Relaxed surfaces of KTe4Zr30N10Ge6Si2 (Amm2)

Miller indices refer to the conventional cell with roughly a = 3.5 Å, b = 66.3 Å, c = 8.6 Å. A slab's termination, or an adsorbate's site, needn't be the most stable one. Unless it was free, the lattice is the bulk crystal's, which may come from another functional.

A (010) slab (12 Ge, 2 K, 20 N, 4 Si, 8 Te and 60 Zr atoms), relaxed in r2SCAN:
106
Lattice="7.0535 0 0 0 8.6048 0 0 0 48.7678" pbc="T T F"
K 5.29 0.057 8.09
Te 1.763 2.619 10.062
Te 5.29 2.696 10.082
Te 0.017 6.942 10.396
Te 3.51 6.942 10.396
Zr 0.007 1.008 11.881
Zr 3.519 1.008 11.881
Zr 0.011 4.289 11.874
Zr 3.516 4.289 11.874
Zr 1.763 6.955 12.696
Zr 5.29 6.954 12.687
N 1.763 0.536 13.229
N 5.29 0.535 13.224
N 1.763 4.763 13.226
N 5.29 4.765 13.215
Zr 1.763 2.65 13.998
Zr 5.29 2.651 13.988
Zr 3.528 0.063 14.721
Zr 7.053 0.063 14.721
Zr 0 5.239 14.718
Zr 3.527 5.239 14.718
Ge 3.528 2.651 16.078
Ge 7.052 2.651 16.078
Ge 1.763 6.952 16.059
Ge 5.29 6.952 16.06
Zr 1.763 0.947 17.397
Zr 5.29 0.946 17.397
Zr 1.763 4.355 17.396
Zr 5.29 4.356 17.396
Zr 0 6.954 18.179
Zr 3.527 6.954 18.179
N 0 0.499 18.839
N 3.527 0.499 18.839
N 0 4.803 18.838
N 3.527 4.803 18.838
Zr 0 2.651 19.51
Zr 3.527 2.651 19.51
Zr 1.763 0.063 20.28
Zr 5.29 0.062 20.281
Zr 1.763 5.24 20.28
Zr 5.29 5.24 20.28
Si 1.763 2.651 21.579
Si 5.29 2.651 21.579
Ge 0 6.953 21.635
Ge 3.527 6.953 21.635
Zr 0 0.967 22.936
Zr 3.527 0.967 22.936
Zr 0 4.335 22.936
Zr 3.527 4.335 22.936
Zr 1.763 6.954 23.74
Zr 5.29 6.954 23.74
N 1.763 0.5 24.384
N 5.29 0.5 24.384
N 1.763 4.802 24.384
N 5.29 4.802 24.384
Zr 1.763 2.651 25.028
Zr 5.29 2.651 25.028
Zr 0 0.033 25.832
Zr 3.527 0.033 25.832
Zr 0 5.269 25.832
Zr 3.527 5.269 25.832
Ge 0 2.651 27.132
Ge 3.527 2.651 27.132
Si 1.763 6.954 27.189
Si 5.29 6.954 27.189
Zr 1.763 0.937 28.488
Zr 5.29 0.937 28.488
Zr 1.763 4.365 28.487
Zr 5.29 4.365 28.487
Zr 0 6.954 29.258
Zr 3.527 6.954 29.258
N 0 0.501 29.93
N 3.527 0.501 29.93
N 0 4.801 29.929
N 3.527 4.801 29.929
Zr 0 2.651 30.588
Zr 3.527 2.651 30.588
Zr 1.763 0.054 31.372
Zr 5.29 0.053 31.371
Zr 1.763 5.248 31.371
Zr 5.29 5.249 31.371
Ge 1.763 2.65 32.708
Ge 5.29 2.65 32.709
Ge 0.001 6.954 32.69
Ge 3.525 6.954 32.69
Zr 0.001 4.365 34.046
Zr 3.526 4.365 34.046
Zr 0 0.937 34.05
Zr 3.526 0.937 34.05
Zr 1.763 6.953 34.78
Zr 5.29 6.953 34.77
N 5.29 0.46 35.542
N 1.763 4.838 35.544
N 5.29 4.838 35.539
N 1.763 0.462 35.553
Zr 1.763 2.651 36.081
Zr 5.29 2.652 36.072
Zr 3.534 5.31 36.887
Zr 7.046 5.31 36.887
Zr 3.538 8.591 36.894
Zr 7.042 8.591 36.894
Te 3.543 2.639 38.372
Te 7.037 2.639 38.372
Te 5.29 6.921 38.706
Te 1.763 6.999 38.686
K 1.763 4.359 40.678

A (113) slab (30 Ge, 5 K, 50 N, 10 Si, 20 Te and 150 Zr atoms), relaxed in r2SCAN with the first 106 atoms held:
265
Lattice="13.6376 0 0 -5.4507 33.2264 0 0 0 27.6781" pbc="T T F"
N 11.239 11.149 11.63
Zr 4.136 23.692 11.701
Zr 8.514 28.401 11.653
Zr 11.515 7.017 11.832
N 4.42 16.693 11.816
Zr -2.676 26.362 11.799
Zr 4.704 9.696 11.93
Zr 0.328 4.985 11.981
N -2.399 22.236 12.001
Ge 0.325 8.354 12.092
Ge 7.146 8.366 12.094
Zr 7.145 11.802 12.208
Zr -2.103 18.128 12.228
N 4.396 27.856 12.161
Zr 2.775 7.01 12.264
Zr 9.587 9.681 12.345
Zr 4.698 20.785 12.295
Zr 0.327 16.032 12.35
N 9.847 5.495 12.525
Ge 7.145 19.422 12.464
Si 0.327 19.48 12.466
Zr 2.756 18.115 12.613
Zr 7.145 22.876 12.58
Zr -2.081 29.175 12.624
N 3.052 11.113 12.742
Zr 9.593 20.77 12.724
Zr 0.327 27.069 12.721
Te 7.146 30.662 12.841
Te 0.325 30.964 12.849
Zr 3.369 4.148 12.899
N 9.871 16.656 12.928
Te 5.776 2.349 13.003
Te 12.596 2.651 13.016
Zr 2.731 29.177 12.952
K 1.377 0.037 13.107
Zr 5.778 6.243 13.136
Zr 10.148 12.542 13.132
N 3.052 22.2 13.114
Zr 8.182 4.125 13.226
Zr 3.348 15.197 13.243
Zr -1.041 10.437 13.276
N -3.745 27.804 13.328
Si 5.777 13.832 13.39
Ge -1.042 13.89 13.392
Zr 5.777 17.28 13.505
Zr -3.483 23.63 13.51
Zr 1.406 12.528 13.561
Zr 8.207 15.184 13.628
Zr -1.042 21.51 13.647
Zr 3.328 26.31 13.591
N 1.705 5.47 13.693
Ge -1.041 24.946 13.762
Ge 5.776 24.958 13.761
N 8.503 11.075 13.854
Zr 1.4 23.617 13.925
Zr 5.778 28.327 13.877
N 1.684 16.619 14.04
Zr 8.226 26.287 14.023
Zr 8.779 6.942 14.056
Zr 11.229 4.911 14.205
Zr 1.967 9.621 14.154
N 8.503 22.162 14.225
Ge 4.409 8.291 14.318
Ge 11.227 8.28 14.316
Zr 4.409 11.727 14.432
N 1.66 27.781 14.385
Zr 0.039 6.936 14.488
Zr 8.799 18.053 14.452
Zr 1.962 20.711 14.519
Zr 6.851 9.607 14.569
Zr -2.409 15.958 14.574
N 7.111 5.421 14.749
Ge 4.409 19.347 14.688
Si -2.409 19.405 14.69
Zr 0.02 18.04 14.837
Zr 4.409 22.801 14.804
Zr 8.82 29.101 14.848
Zr 6.857 20.695 14.948
Zr -2.409 26.995 14.945
N 0.316 11.039 14.966
Zr 0.633 4.074 15.123
Te 4.41 30.587 15.065
Te -2.411 30.889 15.073
Te 3.04 2.274 15.227
Te 9.86 2.576 15.24
N 7.135 16.581 15.152
Zr -0.005 29.102 15.176
N 0.316 22.126 15.338
K 6.828 33.189 15.331
Zr 3.042 6.168 15.36
Zr 7.412 12.467 15.356
Zr 5.445 4.05 15.45
Zr 9.86 10.362 15.5
Zr 0.612 15.123 15.467
Si 3.041 13.758 15.614
Ge 9.86 13.816 15.616
N 7.156 27.729 15.552
Zr 3.041 17.205 15.729
Zr 7.418 23.556 15.734
Zr -1.33 12.453 15.785
Zr 0.592 26.236 15.815
N 12.607 5.395 15.917
Zr 5.471 15.11 15.852
Zr 9.86 21.436 15.871
Ge -3.777 24.872 15.986
Ge 3.04 24.883 15.985
Zr 5.736 16.21 8.037
Zr 3.11 18.184 7.978
Si 5.688 19.497 8.036
Ge -1.15 19.596 7.968
Te -0.839 30.354 8.028
Zr 9.944 21.059 8.052
Te 4.619 3.284 8.234
Zr 8.061 18.258 8.344
Zr -1.097 23.092 8.318
K 2.732 0.197 8.359
Zr 1.232 20.857 8.435
N 1.641 16.868 8.741
Ge 4.383 13.886 8.75
Zr 1.734 12.516 8.871
Si 11.273 14.106 8.924
Zr 8.688 15.291 8.87
N 8.474 22.276 8.916
Zr 4.376 10.507 9.003
Ge -2.528 25.411 9.028
Zr -2.438 17.347 9.057
Zr 1.881 23.75 9.124
Zr 4.377 21.662 9.206
Ge 4.47 24.955 9.171
Zr 6.793 12.75 9.275
Zr 0.092 15.398 9.27
Zr 8.472 26.56 9.266
N 1.42 27.689 9.283
Zr -2.438 28.345 9.424
Ge 2.932 8.145 9.566
Zr 6.926 23.699 9.55
N 6.887 5.854 9.672
Zr 0.3 6.975 9.726
N 0.282 11.241 9.656
N 7.084 16.761 9.657
Zr 0.028 26.268 9.66
Zr 3.018 5.188 9.763
Ge 9.942 8.564 9.752
Zr 7.36 9.79 9.757
N 0.265 22.285 9.831
K 6.552 0.136 9.972
Zr 9.87 11.886 9.994
Zr 0.558 18.27 9.986
Zr 7.371 20.779 10.025
Zr 5.488 7.245 10.128
Zr 3.117 16.023 10.095
N 7.054 27.846 10.145
Te 3.259 30.536 10.149
Zr -1.25 9.786 10.211
Ge 9.875 19.423 10.232
Te 8.707 2.937 10.347
Si 3.038 19.602 10.256
Zr -3.666 23.07 10.302
Zr 0.577 29.209 10.273
Zr 3.069 27.133 10.391
N 12.523 5.606 10.494
N 5.742 11.219 10.546
Zr 5.427 18.195 10.459
Zr -1.367 20.826 10.543
Zr 6.038 4.272 10.553
Te -3.61 30.676 10.609
N -1.064 16.734 10.698
Te 1.845 2.784 10.787
Zr 8.525 6.347 10.824
Zr -0.806 12.672 10.87
N 5.754 22.265 10.867
Zr 5.596 29.178 10.874
Zr 1.795 10.388 10.991
Zr 6.071 15.229 11.015
Zr 11.048 4.239 11.146
N -1.03 27.849 11.062
Si 8.525 13.884 11.184
Ge 1.666 13.987 11.155
Zr 8.495 17.328 11.293
Zr -0.744 23.698 11.318
Zr 5.995 26.304 11.33
N 4.424 5.574 11.425
Zr 4.104 12.621 11.354
Zr 10.936 15.251 11.438
Zr 1.678 21.594 11.436
Ge 8.497 25.032 11.51
Ge 1.725 25.053 11.54
K 1.705 33.194 15.361
N 5.785 10.999 16.11
Zr 3.018 28.244 16.131
Zr 6.041 6.873 16.236
N -1.038 16.534 16.245
Zr -1.266 23.608 16.186
Zr 5.48 26.188 16.2
Zr -0.737 9.56 16.351
N 5.779 22.087 16.441
Zr 8.465 4.838 16.459
Ge 1.704 8.236 16.55
Ge 8.447 8.275 16.53
Zr 6.017 17.933 16.62
N -1.064 27.71 16.62
Zr 10.908 6.901 16.657
Zr 1.621 11.755 16.695
Zr -0.798 20.673 16.666
Zr 4.181 9.488 16.816
Zr 8.498 15.853 16.869
Si 8.386 19.304 16.92
N 4.39 5.353 16.978
Zr -2.681 17.929 17.033
Ge 1.577 19.278 17.002
Zr 6.108 28.989 17.02
Zr 4.137 20.666 17.147
Zr 1.687 22.775 17.119
N 11.227 10.974 17.183
N 4.472 16.486 17.169
Zr 8.369 26.716 17.22
Zr 11.554 4.054 17.3
N -2.295 22.091 17.333
Zr -2.78 29.013 17.294
Zr 4.655 12.388 17.465
Te 8.321 30.873 17.531
Zr 2.669 4.008 17.567
Zr 0.174 6.319 17.643
Zr -2.094 15.021 17.622
Te 0.131 2.141 17.689
N 4.514 27.564 17.664
Te 1.484 30.385 17.674
Zr 7.14 10.277 17.838
Zr 0.358 17.01 17.849
Te 6.933 2.614 17.87
Ge 6.996 13.762 17.907
Zr 3.021 15.163 17.923
Zr 4.717 23.547 17.875
N 9.957 5.435 18.03
N 3.136 10.932 18.039
Zr 9.572 12.364 17.993
Si 0.384 13.928 17.988
Zr 7.195 21.454 17.978
Zr -2.238 26.212 18.004
N 10.124 16.384 18.065
Zr -3.739 23.313 18.22
N 3.303 22.147 18.255
Ge 0.24 24.945 18.337
Zr 0.366 27.801 18.309
Zr 2.905 26.124 18.425
Zr 3.213 6.758 18.456
Zr 10.18 9.433 18.496
Ge 7.28 24.368 18.516
N -3.826 27.72 18.589
Zr 5.817 5.162 18.651
Zr -0.939 11.564 18.706
N 1.623 5.222 18.941
Zr 8.351 6.83 18.868
Ge 5.691 8.01 18.856
Zr 1.721 9.653 18.869
N 8.778 10.805 19.004
Ge -0.893 8.606 19.114
Zr 3.742 28.941 19.114
Zr 5.837 26.628 19.23
Zr 9.188 3.978 19.395
Zr 8.172 28.689 19.402
Zr 11.292 6.285 19.642
Zr -0.012 4.205 19.692
Te 5.755 28.695 21.253
Te 11.209 4.1 21.537

A (162) slab (24 Ge, 4 K, 40 N, 8 Si, 16 Te and 120 Zr atoms), relaxed in r2SCAN with the first 85 atoms held:
212
Lattice="11.1263 0 0 1.1442 34.201 0 0 0 25.6438" pbc="T T F"
K 3.417 4.239 10.902
Zr 3.248 14.916 11.042
Zr 4.366 20.642 11.048
Zr 5.483 26.326 11.044
Zr 6.602 32.017 11.042
Zr 2.131 9.257 11.053
Zr 6.377 14.085 11.13
Zr 7.51 19.79 11.144
Zr 8.605 25.512 11.131
Zr 9.722 31.242 11.137
Zr 5.3 8.399 11.169
Zr 8.989 34.147 11.234
Zr 4.572 11.298 11.268
Zr 5.689 17.021 11.273
Zr 6.784 22.743 11.259
Zr 7.917 28.448 11.273
Zr 7.693 10.515 11.362
Zr 8.811 16.206 11.359
Zr 9.929 21.89 11.356
Zr 11.047 27.617 11.362
Zr 12.166 33.275 11.353
Te 1.012 6.699 11.826
Zr 10.813 11.157 11.806
Zr 0.807 16.887 11.815
Zr 1.947 22.6 11.837
Zr 3.05 28.311 11.827
Ge 2.128 12.531 11.857
Ge 3.248 18.271 11.868
Si 4.366 23.991 11.873
Ge 5.484 29.665 11.867
Zr 4.209 33.981 11.854
Te 5.456 1.6 11.973
N 9.328 9.449 12.479
N 3.82 9.452 12.526
N 4.911 15.229 12.523
N 10.474 15.227 12.523
N 6.029 20.94 12.526
N 11.593 20.94 12.526
N 1.584 26.651 12.528
N 7.147 26.652 12.529
N 8.236 32.442 12.526
N 2.728 32.418 12.567
Te 5.456 6.08 13.077
Te 9.903 0.98 13.226
Zr 7.845 7.887 13.191
Ge 6.575 12.215 13.185
Zr 9.009 13.568 13.225
Si 7.693 17.888 13.179
Zr 10.112 19.279 13.215
Ge 8.811 23.609 13.183
Zr 11.252 24.992 13.237
Ge 9.927 29.35 13.192
Zr 1.244 30.715 13.243
K 1.181 3.587 13.551
Zr 11.022 8.605 13.701
Zr 1.012 14.263 13.69
Zr 2.13 19.989 13.696
Zr 3.248 25.674 13.692
Zr 4.366 31.364 13.69
Zr 3.065 7.746 13.817
Zr 4.141 13.433 13.779
Zr 5.274 19.137 13.792
Zr 6.37 24.859 13.779
Zr 7.486 30.59 13.785
Zr 2.336 10.646 13.916
Zr 3.453 16.369 13.921
Zr 4.549 22.09 13.908
Zr 5.681 27.796 13.922
Zr 6.754 33.494 13.882
Zr 5.458 9.863 14.01
Zr 6.575 15.553 14.008
Zr 7.693 21.238 14.004
Zr 8.811 26.964 14.01
Zr 9.93 32.622 14.001
Te 9.903 6.046 14.475
Zr 8.578 10.505 14.454
Ge 11.019 11.878 14.505
Zr 9.697 16.234 14.463
Ge 1.012 17.618 14.516
Zr 10.837 21.948 14.485
Si 2.13 23.339 14.522
Zr 11.94 27.658 14.475
Ge 3.248 29.012 14.515
Zr 1.973 33.329 14.502
Te 3.22 0.947 14.621
Te 3.939 0.316 6.646
Te 9.754 8.671 7.1
Ge 10.992 13.611 7.78
Ge 2.087 24.942 7.821
Si 1.003 19.217 7.887
Ge 3.222 30.615 7.859
Zr 5.578 31.948 8.034
Zr 2.21 14.836 8.097
Zr 3.305 20.514 8.115
Zr 4.472 26.156 8.117
Zr 1.186 9.045 8.222
Te 7.608 1.614 8.447
Zr 4.263 10.297 8.443
Zr 8.509 14.74 8.548
Zr 5.454 15.612 8.485
Zr 6.591 21.326 8.482
Zr 7.674 27.009 8.489
Zr 11.798 31.755 8.549
Zr 8.789 32.704 8.514
Zr 3.147 33.475 8.514
Zr 7.352 9.133 8.636
Zr 9.65 20.393 8.584
Zr 10.73 26.119 8.566
Zr 9.855 11.24 8.682
Zr 10.979 16.872 8.714
Zr 0.981 22.543 8.706
Zr 2.081 28.205 8.718
Zr 10.14 0.499 8.848
Zr 6.771 12.047 8.756
Zr 7.895 17.732 8.79
Zr 8.979 23.417 8.772
Zr 10.103 29.11 8.776
Te 3.536 7.502 8.915
Ge 7.624 30.245 8.938
Ge 4.279 13.169 8.974
Ge 5.431 18.906 9.014
Si 6.561 24.613 9.111
Zr 1.735 11.873 9.212
Zr 2.899 17.57 9.215
Zr 4.035 23.273 9.248
Zr 5.123 28.923 9.227
Zr 5.147 0.331 9.313
N 0.353 10.144 9.857
N 5.977 10.18 9.927
N 1.514 15.859 9.901
N 7.107 15.92 9.906
N 2.627 21.56 9.912
N 8.231 21.613 9.912
N 3.739 27.244 9.91
N 9.336 27.324 9.917
N 4.873 32.972 9.933
N 10.448 33.015 9.931
Te 1.252 1.588 10.294
Te 7.731 6.733 10.262
Zr 10.026 8.556 10.508
Ge 11.052 24.233 10.546
Ge 8.813 12.876 10.563
Zr 11.229 14.202 10.595
Si 9.932 18.521 10.552
Zr 1.204 19.89 10.606
Zr 2.352 25.59 10.621
Ge 1.047 29.939 10.56
Zr 3.459 31.308 10.65
K 8.363 3.764 11.597
N 1.569 8.807 15.143
N 7.087 8.795 15.163
N 2.658 14.552 15.186
N 8.269 14.593 15.193
N 3.783 20.272 15.184
N 9.386 20.302 15.193
N 4.907 25.977 15.192
N 10.516 26.023 15.202
N 6.034 31.741 15.16
N 11.668 31.766 15.225
K 5.757 3.304 15.609
Zr 6.831 12.935 15.922
Si 5.486 17.215 15.899
Zr 7.927 18.64 15.887
Zr 9.071 24.369 15.93
Zr 10.262 30.083 15.903
Zr 5.635 7.214 15.952
Ge 4.37 11.551 15.996
Ge 6.62 22.942 15.973
Ge 7.758 28.725 15.993
Te 7.386 0.271 16.068
Te 3.116 5.582 16.151
Zr 0.752 7.091 16.257
Zr 1.933 12.748 16.304
Zr 3.082 18.468 16.313
Zr 4.181 24.166 16.293
Zr 9.961 13.572 16.402
Zr 11.085 19.294 16.411
Zr 1.091 24.983 16.397
Zr 5.278 29.859 16.361
Zr 2.217 30.752 16.411
Zr 8.802 7.936 16.462
Zr 2.299 21.428 16.544
Zr 4.634 32.798 16.516
Zr 3.229 9.186 16.607
Zr 11.194 9.988 16.581
Zr 4.394 14.89 16.63
Zr 1.182 15.698 16.563
Zr 5.516 20.58 16.632
Zr 6.636 26.332 16.638
Zr 3.435 27.114 16.568
Zr 7.781 31.723 16.62
Zr 10.751 32.856 16.936
Zr 6.402 9.913 16.996
Zr 7.536 15.636 17.015
Zr 8.677 21.318 17.024
Zr 9.818 27.063 17.019
Si 10.965 22.725 17.189
Ge 8.735 11.242 17.257
Ge 9.865 16.997 17.254
N 1.793 19.636 17.343
Ge 1.012 28.436 17.277
N 10.648 8.175 17.387
N 4.989 8.478 17.374
N 0.666 13.913 17.352
N 6.148 14.208 17.406
N 7.265 19.904 17.403
N 2.923 25.327 17.355
N 8.392 25.666 17.405
N 4.043 31.095 17.36
N 9.621 31.343 17.485
Te 7.436 5.7 17.568
Te 2.122 33.903 17.623

A (151) slab (24 Ge, 4 K, 40 N, 8 Si, 16 Te and 120 Zr atoms), relaxed in r2SCAN with the first 78 atoms held:
212
Lattice="9.2995 0 0 -1.306 34.1952 0 0 0 28.1478" pbc="T T F"
Zr 3.155 7.64 11.86
Ge 5.161 28.24 11.879
Ge 0.509 28.251 11.881
Zr 0.747 12.445 12.024
N 7.151 25.359 12.011
Ge -0.158 22.447 12.136
Si 4.492 22.503 12.15
Zr 0.024 6.697 12.269
N 6.482 19.583 12.273
Zr 3.635 32.457 12.271
Ge 3.822 16.719 12.409
Si 8.473 16.662 12.395
N 5.813 13.807 12.534
Zr 2.917 26.719 12.521
Ge 3.152 10.914 12.662
Ge 7.804 10.925 12.666
Zr 0.512 31.524 12.687
Te 7.133 4.726 12.822
N 5.176 7.969 12.793
Zr 2.266 20.946 12.791
Te 2.486 5.019 12.895
Zr 1.571 15.167 13.04
Zr -0.158 25.802 12.961
Zr 8.473 20.012 13.218
Zr 7.556 29.324 13.157
Zr 0.9 9.373 13.296
Zr 6.889 23.53 13.414
N 2.532 30.801 13.362
Zr 7.804 14.264 13.486
Zr 6.68 32.171 13.486
N 1.832 24.969 13.596
Zr 6.247 17.745 13.684
Zr 7.136 8.509 13.753
Zr 6.066 26.412 13.775
Zr 5.56 11.976 13.94
N 1.164 19.193 13.857
Zr 5.379 20.641 14.03
Zr 4.492 29.877 13.962
N 0.495 13.417 14.118
Zr 4.941 6.228 14.229
Zr 3.823 24.123 14.228
N -0.209 7.573 14.348
Zr 4.737 14.858 14.3
Zr 1.426 29.006 14.416
K 3.357 1.945 14.47
Zr 3.154 18.374 14.496
Zr 4.069 9.071 14.559
Zr 0.756 23.219 14.674
Zr 2.485 12.584 14.754
Te -0.158 33.368 14.819
Zr 0.061 17.441 14.924
N 6.447 30.431 14.923
Te 4.49 33.661 14.89
Zr 1.818 6.862 15.029
Ge 3.823 27.462 15.048
Ge -0.829 27.473 15.05
Zr 8.709 11.667 15.193
N 5.813 24.58 15.181
Si 3.154 21.724 15.319
Ge 7.803 21.668 15.305
Zr 7.986 5.919 15.438
N 5.145 18.804 15.442
Zr 2.298 31.678 15.44
Ge 2.485 15.94 15.578
Si 7.135 15.884 15.564
N 4.475 13.029 15.703
Zr 1.579 25.94 15.69
Ge 1.815 10.136 15.832
Ge 6.466 10.147 15.835
Zr -0.826 30.746 15.856
Te 5.796 3.947 15.991
N 3.838 7.19 15.962
Zr 0.929 20.167 15.96
Te 1.148 4.24 16.064
Zr 7.804 25.024 16.13
Zr 0.233 14.388 16.209
Zr 6.219 28.545 16.326
Zr 7.135 19.234 16.387
Te 3.248 33.015 6.985
K 7.107 3.032 7.171
Te 8.449 0.095 7.812
Zr 6.586 26.001 8.117
N 3.231 14.735 8.209
Zr 4.194 30.501 8.232
Zr 7.56 7.844 8.258
Zr 7.382 16.355 8.271
Zr 6.822 10.666 8.419
Zr 5.962 20.291 8.366
N 2.439 8.905 8.459
Zr 5.16 14.196 8.481
Zr 3.404 24.709 8.547
Ge 6.423 28.867 8.587
Ge 1.959 29.055 8.645
Zr 4.454 8.601 8.656
Zr 2.678 19.029 8.807
Ge 1.247 23.183 8.833
Si 5.829 23.347 8.829
Zr 2.097 13.237 8.981
Ge 5.196 17.682 9.014
N -0.181 31.759 9.018
Si 0.553 17.361 9.096
N -0.943 26.019 9.102
Zr 1.383 7.402 9.272
Ge -0.111 11.694 9.296
Ge 4.465 11.708 9.304
Zr 1.808 32.061 9.309
Zr 4.997 33.226 9.303
Te 8.503 5.345 9.358
Te 4.007 5.866 9.411
N 7.679 20.327 9.399
N 7.113 14.695 9.485
Zr 4.161 27.488 9.479
N 6.458 8.821 9.735
Zr 3.54 21.781 9.733
Zr 1.067 26.569 9.696
Zr 2.895 15.997 9.837
Zr -0.482 29.953 9.848
Zr 0.383 20.831 9.977
Zr 2.194 10.168 10.11
N 3.865 31.531 10.228
Zr -1.256 32.924 10.238
Zr 8.206 24.242 10.255
Zr -0.169 15.051 10.4
Zr 7.561 18.482 10.538
N 3.116 25.733 10.47
Zr 8.488 9.362 10.668
N 2.445 19.978 10.722
Zr 7.383 27.197 10.727
Zr 6.919 12.781 10.754
Zr 5.854 30.616 10.833
N 1.865 14.191 10.938
K 4.749 2.864 10.984
Zr 6.683 21.472 10.994
Zr 6.316 7.024 11.065
Zr 5.18 24.89 11.059
N 1.119 8.377 11.198
Zr 6.028 15.686 11.177
Zr 4.508 19.157 11.32
Zr 2.777 29.765 11.273
Te 1.265 34.144 11.32
Zr 5.383 9.873 11.366
Zr 2.089 23.989 11.497
Zr 3.857 13.328 11.598
Te 7.133 0.386 11.691
Zr 1.365 18.229 11.739
N 7.823 31.225 11.716
Zr 8.896 8.604 16.508
N 1.222 30.03 16.472
Zr 5.58 22.74 16.597
Zr 6.443 13.5 16.654
Zr 5.328 31.386 16.662
N 0.509 24.211 16.772
Zr 4.934 16.945 16.871
Zr 4.769 25.631 16.937
Zr 5.785 7.772 16.952
Zr 4.268 11.164 17.023
N -0.172 18.415 17.033
Zr 3.177 29.067 17.085
Zr 3.608 5.43 17.24
N 8.461 12.66 17.24
Zr 4.044 19.867 17.194
Zr 2.508 23.361 17.337
N 7.8 6.827 17.502
Zr 3.394 14.074 17.511
Zr 0.141 28.219 17.486
Zr 1.796 17.523 17.598
Zr 2.743 8.412 17.718
Zr 1.199 11.828 17.848
Zr -0.554 22.471 17.867
N 5.177 29.605 18.049
Zr 8.023 16.611 18.133
Zr 0.653 6.183 18.236
Ge 2.499 26.7 18.216
Zr 7.47 10.899 18.262
N 4.505 23.794 18.286
Te 7.675 32.449 18.304
Te 3.112 33.036 18.313
Ge 7.195 26.725 18.376
Zr 1.027 30.983 18.438
Zr 6.674 5.154 18.472
N 3.827 18.016 18.497
Ge 6.527 20.867 18.611
Si 1.78 21.088 18.631
N 3.222 12.19 18.746
K 1.973 1.582 18.782
N 2.652 6.527 18.79
Si 5.768 15.019 18.846
Zr 0.299 25.206 18.785
Ge 1.092 15.172 18.926
Zr -0.351 19.365 19.004
Zr 7.308 29.683 19.039
Ge 0.423 9.518 19.228
Zr 8.193 13.625 19.2
Ge 5.268 9.406 19.312
Zr 6.495 24.219 19.321
Zr 4.825 27.681 19.436
Zr 7.61 7.793 19.507
Zr 4.214 21.919 19.518
N -0.85 23.701 19.51
N 0.08 29.406 19.466
Zr 5.822 18.421 19.576
Zr 4.057 30.554 19.59
Zr 5.159 12.554 19.675
Zr 4.393 6.794 19.84
Zr 3.554 16.195 19.771
N 7.767 17.885 19.761
Te 4.482 3.886 19.896
Zr 3.553 24.868 19.934
Zr 2.93 10.494 19.972
Zr 2.848 19.072 20.079
Zr 1.827 28.49 20.116
Te 8.618 5.288 20.662
